Relaxed structures: Cmc21 SrBi2Ta2O9(100) on Fm-3m Mg2Ge(111)

3 cells of SrBi2Ta2O9(100) on 5 of Mg2Ge(111), with [01-1] along [1-21]; the film is strained by −0.6% and −4.3% in the plane and +2.3% along its normal. The learned potential PET-MAD placed the film on the substrate, for up to three pairs of terminations. DFT then relaxed up to 6 Å on each side of the interface, with the rest of the substrate held and the rest of the film rigid, and the same atoms of each slab alone.

The interface (24 Bi, 35 Ge, 70 Mg, 108 O, 12 Sr and 24 Ta atoms), relaxed in r2SCAN+rVV10:
273
Lattice="0 7.7679 0 -11.2121 -3.884 0 0 0 64" pbc="T T F"
Mg -6.728 -1.293 6.611
Mg -8.97 2.59 6.611
Mg -4.485 2.59 6.611
Mg -0.001 2.59 6.611
Mg -2.243 6.474 6.611
Ge -8.971 0 7.313
Ge -4.486 0 7.313
Ge -0.002 0 7.313
Ge -6.729 3.884 7.313
Ge -2.244 3.884 7.313
Mg -8.969 -2.589 8.312
Mg -6.726 1.295 8.312
Mg -2.242 1.295 8.312
Mg -4.484 5.179 8.312
Mg 0.001 5.179 8.312
Mg -8.968 0 10.11
Mg -4.484 0 10.11
Mg -11.211 3.884 10.11
Mg -6.726 3.884 10.11
Mg -2.241 3.884 10.11
Ge -8.97 -2.589 11.051
Ge -6.727 1.295 11.051
Ge -2.242 1.295 11.051
Ge -4.485 5.179 11.051
Ge 0 5.179 11.051
Mg -6.727 -1.295 11.951
Mg -8.97 2.589 11.951
Mg -4.485 2.589 11.951
Mg 0 2.589 11.951
Mg -2.242 6.473 11.951
Mg -8.97 -2.589 13.782
Mg -6.727 1.295 13.782
Mg -2.242 1.295 13.782
Mg -4.485 5.179 13.782
Mg 0 5.179 13.782
Ge -6.727 -1.295 14.697
Ge -8.97 2.589 14.697
Ge -4.485 2.589 14.697
Ge 0 2.589 14.697
Ge -2.242 6.473 14.697
Mg -8.97 0 15.613
Mg -4.485 0 15.613
Mg 0 0 15.613
Mg -6.727 3.884 15.613
Mg -2.242 3.884 15.613
Mg -6.727 -1.295 17.443
Mg -8.97 2.589 17.443
Mg -4.485 2.589 17.443
Mg 0 2.589 17.443
Mg -2.242 6.473 17.443
Ge -8.97 0 18.359
Ge -4.485 0 18.359
Ge 0 0 18.359
Ge -6.727 3.884 18.359
Ge -2.242 3.884 18.359
Mg -8.97 -2.589 19.274
Mg -6.727 1.295 19.274
Mg -2.242 1.295 19.274
Mg -4.485 5.179 19.274
Mg 0 5.179 19.274
Mg -8.97 0 21.105
Mg -4.485 0 21.105
Mg 0 0 21.105
Mg -6.727 3.884 21.105
Mg -2.242 3.884 21.105
Ge -8.97 -2.589 22.021
Ge -6.727 1.295 22.021
Ge -2.242 1.295 22.021
Ge -4.485 5.179 22.021
Ge 0 5.179 22.021
Mg -6.727 -1.295 22.936
Mg -8.97 2.589 22.936
Mg -4.485 2.589 22.936
Mg 0 2.589 22.936
Mg -2.242 6.473 22.936
Mg -8.97 -2.589 24.767
Mg -6.727 1.295 24.767
Mg -2.242 1.295 24.767
Mg -4.485 5.179 24.767
Mg 0 5.179 24.767
Ge -6.724 -1.327 25.672
Ge -8.965 2.589 25.671
Ge -4.469 2.586 25.701
Ge -0.036 2.585 25.665
Ge -2.229 6.504 25.734
Mg -6.708 3.83 26.539
Mg -11.182 -3.853 26.612
Mg -9.022 -0.035 26.556
Mg -4.489 -0.012 26.649
Mg -2.238 3.943 26.669
Mg -6.748 -1.251 28.364
Mg -8.987 2.575 28.417
Mg -4.436 2.524 28.478
Mg -0.074 2.579 28.48
Mg -2.224 6.582 28.578
Ge -9.073 -0.043 29.209
Ge -6.702 3.755 29.343
Ge -11.098 -3.806 29.403
Ge -2.225 3.942 29.429
Ge -4.59 0.012 29.456
Mg -4.469 5.202 30.11
Mg -6.994 1.103 30.228
Mg -11.175 1.311 30.242
Mg -8.707 -2.401 30.311
Mg -2.476 1.436 30.628
O -1.732 0.25 32.046
O -4.817 4.915 32.033
O -7.749 -2.422 32.088
O -10.712 1.875 32.057
O -7.543 1.014 32.154
O -3.295 2.323 32.22
Bi -6.549 3.53 32.176
Bi -10.87 3.955 32.321
Bi -6.288 -0.879 32.786
Bi -3.014 4.237 33.014
Bi -9.323 0.774 33.312
Bi -2.693 0.923 33.817
O -8.697 2.531 34.346
O -4.703 -1.168 34.398
O -7.788 -0.764 34.444
O -1.289 2.533 34.368
O -0.787 7.128 34.394
O -4.249 3.209 34.454
O -10.193 -0.562 36.072
Ta -8.35 2.844 36.203
Ta -0.858 2.857 36.215
O -6.503 3.318 36.192
O -1.174 4.858 36.223
Ta -0.863 6.758 36.21
O -8.652 -2.91 36.269
Ta -8.312 -1.041 36.254
Ta -4.594 -1.028 36.264
O -2.742 -0.534 36.306
O -4.913 1.001 36.269
Ta -4.62 2.891 36.273
O -8.124 0.986 36.604
O -0.613 1.005 36.602
O -4.378 4.877 36.636
O -10.225 2.721 36.703
O -2.736 2.715 36.718
O -6.463 -1.158 36.763
Sr -10.149 -3.024 38.391
O -8.541 -1.076 38.392
O -4.424 -0.844 38.389
Sr -10.128 0.895 38.391
Sr -6.412 0.86 38.391
Sr -2.653 0.895 38.391
O -4.804 2.808 38.392
O -8.161 3.04 38.389
O -0.686 3.04 38.389
Sr -2.675 4.744 38.391
Sr -6.391 4.779 38.391
O -1.067 6.692 38.392
O -6.475 -1.166 40.097
O -10.213 2.718 40.097
O -2.738 2.718 40.097
O -8.102 0.988 40.22
O -0.627 0.988 40.22
O -4.365 4.872 40.22
O -8.658 -2.904 40.522
O -4.921 0.981 40.522
O -1.183 4.864 40.522
Ta -8.329 -1.018 40.562
Ta -4.586 -1.022 40.555
O -10.207 -0.558 40.569
O -2.732 -0.558 40.569
Ta -8.323 2.862 40.555
Ta -4.591 2.866 40.562
Ta -0.848 2.862 40.555
O -6.469 3.326 40.569
Ta -0.854 6.75 40.562
O -4.835 -1.148 42.415
O -8.097 -0.779 42.417
O -8.572 2.736 42.415
O -1.098 2.736 42.415
O -4.359 3.105 42.417
O -0.622 6.989 42.417
Bi -10.049 -3.27 43.42
Bi -6.311 0.614 43.42
Bi -2.574 4.498 43.42
Bi -9.902 0.795 43.454
Bi -2.427 0.795 43.454
Bi -6.164 4.679 43.454
O -6.329 -1.165 44.721
O -10.016 -1.102 44.691
O -8.149 0.84 44.747
O -4.461 0.776 44.718
O -0.674 0.84 44.747
O -10.066 2.719 44.721
O -2.592 2.719 44.721
O -6.279 2.782 44.691
O -8.198 4.66 44.718
O -4.411 4.724 44.747
O -0.724 4.66 44.718
O -2.542 6.666 44.691
Bi -8.181 -1.333 46.023
Bi -4.299 -1.146 45.984
Bi -4.443 2.551 46.023
Bi -8.036 2.738 45.984
Bi -0.562 2.738 45.984
Bi -0.706 6.436 46.023
O -9.963 -2.723 47.021
O -10.443 0.796 47.026
O -2.969 0.796 47.026
O -6.226 1.161 47.021
O -6.706 4.68 47.026
O -2.489 5.045 47.021
Ta -10.197 -2.959 48.876
O -6.791 -0.961 48.917
Ta -10.19 0.921 48.887
Ta -6.459 0.925 48.876
Ta -2.716 0.921 48.887
O -8.337 1.388 48.871
O -0.862 1.388 48.871
O -10.529 2.923 48.917
O -3.054 2.923 48.917
Ta -6.453 4.805 48.887
Ta -2.722 4.809 48.876
O -4.6 5.272 48.871
O -9.968 -0.954 49.215
O -6.231 2.93 49.215
O -2.493 6.814 49.215
O -4.607 0.772 49.342
O -8.344 4.656 49.342
O -0.869 4.656 49.342
O -10.41 -3.018 51.049
Sr -8.281 -1.082 51.048
Sr -4.522 -1.047 51.049
O -6.673 0.866 51.049
O -10.03 1.098 51.047
O -2.555 1.098 51.047
Sr -8.259 2.837 51.049
Sr -4.543 2.802 51.048
Sr -0.785 2.837 51.049
O -2.935 4.75 51.049
O -6.292 4.982 51.047
Sr -0.806 6.686 51.048
O -4.616 0.813 52.652
O -8.353 4.697 52.652
O -0.878 4.697 52.652
O -10.017 -0.951 52.752
O -6.279 2.933 52.752
O -2.542 6.816 52.752
Ta -10.194 -2.939 53.198
O -6.759 -0.957 53.234
Ta -10.221 0.9 53.189
Ta -6.456 0.945 53.198
Ta -2.746 0.9 53.189
O -10.496 2.927 53.234
O -3.022 2.927 53.234
Ta -6.483 4.784 53.189
Ta -2.719 4.829 53.198
O -8.352 1.339 53.306
O -0.878 1.339 53.306
O -4.615 5.223 53.306
O -9.752 -2.513 54.979
O -10.649 0.507 54.984
O -3.174 0.507 54.984
O -6.014 1.371 54.979
O -6.912 4.391 54.984
O -2.277 5.255 54.979
Bi -4.12 -0.986 56.297
Bi -7.857 2.898 56.297
Bi -0.383 2.898 56.297
Bi -8.303 -1.585 56.351
Bi -4.566 2.299 56.351
Bi -0.828 6.183 56.351
O -9.887 -0.797 57.388
O -2.412 -0.797 57.388
O -4.849 0.578 57.408
O -6.15 3.087 57.388
O -8.587 4.462 57.408
O -1.112 4.462 57.408

The strained slab of Cmc21 SrBi2Ta2O9(100) alone (24 Bi, 108 O, 12 Sr and 24 Ta atoms), relaxed in r2SCAN+rVV10:
168
Lattice="0 7.7679 0 -11.2121 -3.884 0 0 0 40.32" pbc="T T F"
O -2.762 3.107 7.408
O -0.328 1.399 7.479
O -10.042 2.836 7.53
O -7.539 1.295 7.61
O -5.124 4.722 7.822
O -7.732 4.679 8.224
Bi -6.471 -1.338 8.251
Bi -9.432 1.119 8.431
Bi -2.146 1.407 8.387
Bi -6.584 2.963 8.625
Bi -3.252 4.596 8.726
Bi -10.137 -3.311 8.8
O -5.005 -1.184 9.877
O -7.943 -0.825 9.878
O -8.558 2.508 9.919
O -1.252 2.64 9.909
O -4.137 3.071 9.945
O -0.515 7.056 9.869
O -6.469 3.297 11.592
Ta -8.319 -1.026 11.695
Ta -4.621 -1.01 11.711
O -10.199 -0.566 11.65
O -2.757 -0.571 11.657
Ta -0.854 2.871 11.727
O -1.182 4.872 11.741
Ta -0.873 6.771 11.662
O -8.637 -2.925 11.775
O -4.913 0.994 11.802
Ta -8.332 2.837 11.83
Ta -4.563 2.865 11.784
O -8.102 0.966 12.134
O -0.619 0.991 12.087
O -4.367 4.877 12.072
O -10.216 2.71 12.195
O -6.48 -1.165 12.254
O -2.723 2.729 12.283
Sr -10.146 -3.03 13.888
O -8.537 -1.083 13.889
O -4.42 -0.85 13.887
Sr -10.124 0.889 13.888
Sr -6.408 0.854 13.888
Sr -2.65 0.889 13.888
O -4.8 2.801 13.889
O -8.157 3.034 13.887
O -0.682 3.034 13.887
Sr -2.671 4.738 13.888
Sr -6.387 4.773 13.888
O -1.063 6.685 13.889
O -6.471 -1.172 15.594
O -10.209 2.712 15.594
O -2.734 2.712 15.594
O -8.098 0.982 15.717
O -0.624 0.982 15.717
O -4.361 4.866 15.717
O -8.654 -2.91 16.019
O -4.917 0.974 16.019
O -1.179 4.858 16.019
Ta -8.325 -1.024 16.058
Ta -4.582 -1.028 16.052
O -10.203 -0.564 16.066
O -2.728 -0.564 16.066
Ta -8.319 2.856 16.052
Ta -4.587 2.86 16.058
Ta -0.844 2.856 16.052
O -6.465 3.32 16.066
Ta -0.85 6.744 16.058
O -4.831 -1.155 17.912
O -8.093 -0.785 17.914
O -8.569 2.729 17.912
O -1.094 2.73 17.912
O -4.356 3.099 17.914
O -0.618 6.983 17.914
Bi -10.045 -3.276 18.917
Bi -6.307 0.608 18.917
Bi -2.57 4.492 18.917
Bi -9.898 0.789 18.951
Bi -2.423 0.789 18.951
Bi -6.16 4.673 18.951
O -6.325 -1.172 20.218
O -10.012 -1.109 20.188
O -8.145 0.834 20.244
O -4.457 0.77 20.215
O -0.67 0.833 20.244
O -10.062 2.712 20.218
O -2.588 2.712 20.218
O -6.275 2.776 20.188
O -8.194 4.654 20.215
O -4.407 4.718 20.244
O -0.72 4.654 20.215
O -2.538 6.659 20.188
Bi -8.177 -1.339 21.52
Bi -4.295 -1.152 21.481
Bi -4.439 2.545 21.52
Bi -8.033 2.732 21.481
Bi -0.558 2.732 21.481
Bi -0.702 6.429 21.52
O -9.959 -2.73 22.518
O -10.439 0.789 22.523
O -2.965 0.789 22.523
O -6.222 1.154 22.518
O -6.702 4.673 22.523
O -2.485 5.038 22.518
Ta -10.193 -2.965 24.373
O -6.787 -0.967 24.414
Ta -10.187 0.915 24.384
Ta -6.455 0.919 24.373
Ta -2.712 0.915 24.384
O -8.333 1.382 24.368
O -0.858 1.382 24.368
O -10.525 2.917 24.414
O -3.05 2.917 24.414
Ta -6.449 4.799 24.384
Ta -2.718 4.803 24.373
O -4.596 5.266 24.368
O -9.964 -0.96 24.712
O -6.227 2.924 24.712
O -2.489 6.808 24.712
O -4.603 0.766 24.839
O -8.34 4.65 24.839
O -0.865 4.65 24.839
O -10.406 -3.025 26.546
Sr -8.277 -1.088 26.545
Sr -4.518 -1.053 26.546
O -6.669 0.859 26.546
O -10.026 1.092 26.544
O -2.551 1.092 26.544
Sr -8.255 2.831 26.546
Sr -4.539 2.796 26.545
Sr -0.781 2.831 26.546
O -2.932 4.743 26.546
O -6.288 4.976 26.544
Sr -0.802 6.68 26.545
O -4.612 0.807 28.149
O -8.349 4.691 28.149
O -0.874 4.691 28.149
O -10.013 -0.958 28.249
O -6.275 2.926 28.249
O -2.538 6.81 28.249
Ta -10.19 -2.945 28.695
O -6.755 -0.963 28.731
Ta -10.217 0.894 28.686
Ta -6.452 0.939 28.695
Ta -2.742 0.894 28.686
O -10.493 2.921 28.731
O -3.018 2.921 28.731
Ta -6.479 4.778 28.686
Ta -2.715 4.823 28.695
O -8.349 1.333 28.803
O -0.874 1.333 28.803
O -4.611 5.216 28.803
O -9.748 -2.519 30.476
O -10.645 0.5 30.481
O -3.171 0.5 30.481
O -6.01 1.365 30.476
O -6.908 4.384 30.481
O -2.273 5.249 30.476
Bi -8.299 -1.591 31.848
Bi -4.116 -0.993 31.794
Bi -4.562 2.293 31.848
Bi -7.854 2.891 31.794
Bi -0.379 2.891 31.794
Bi -0.824 6.177 31.848
O -9.883 -0.803 32.885
O -2.408 -0.803 32.885
O -4.845 0.572 32.905
O -6.146 3.081 32.885
O -8.583 4.456 32.905
O -1.108 4.456 32.905
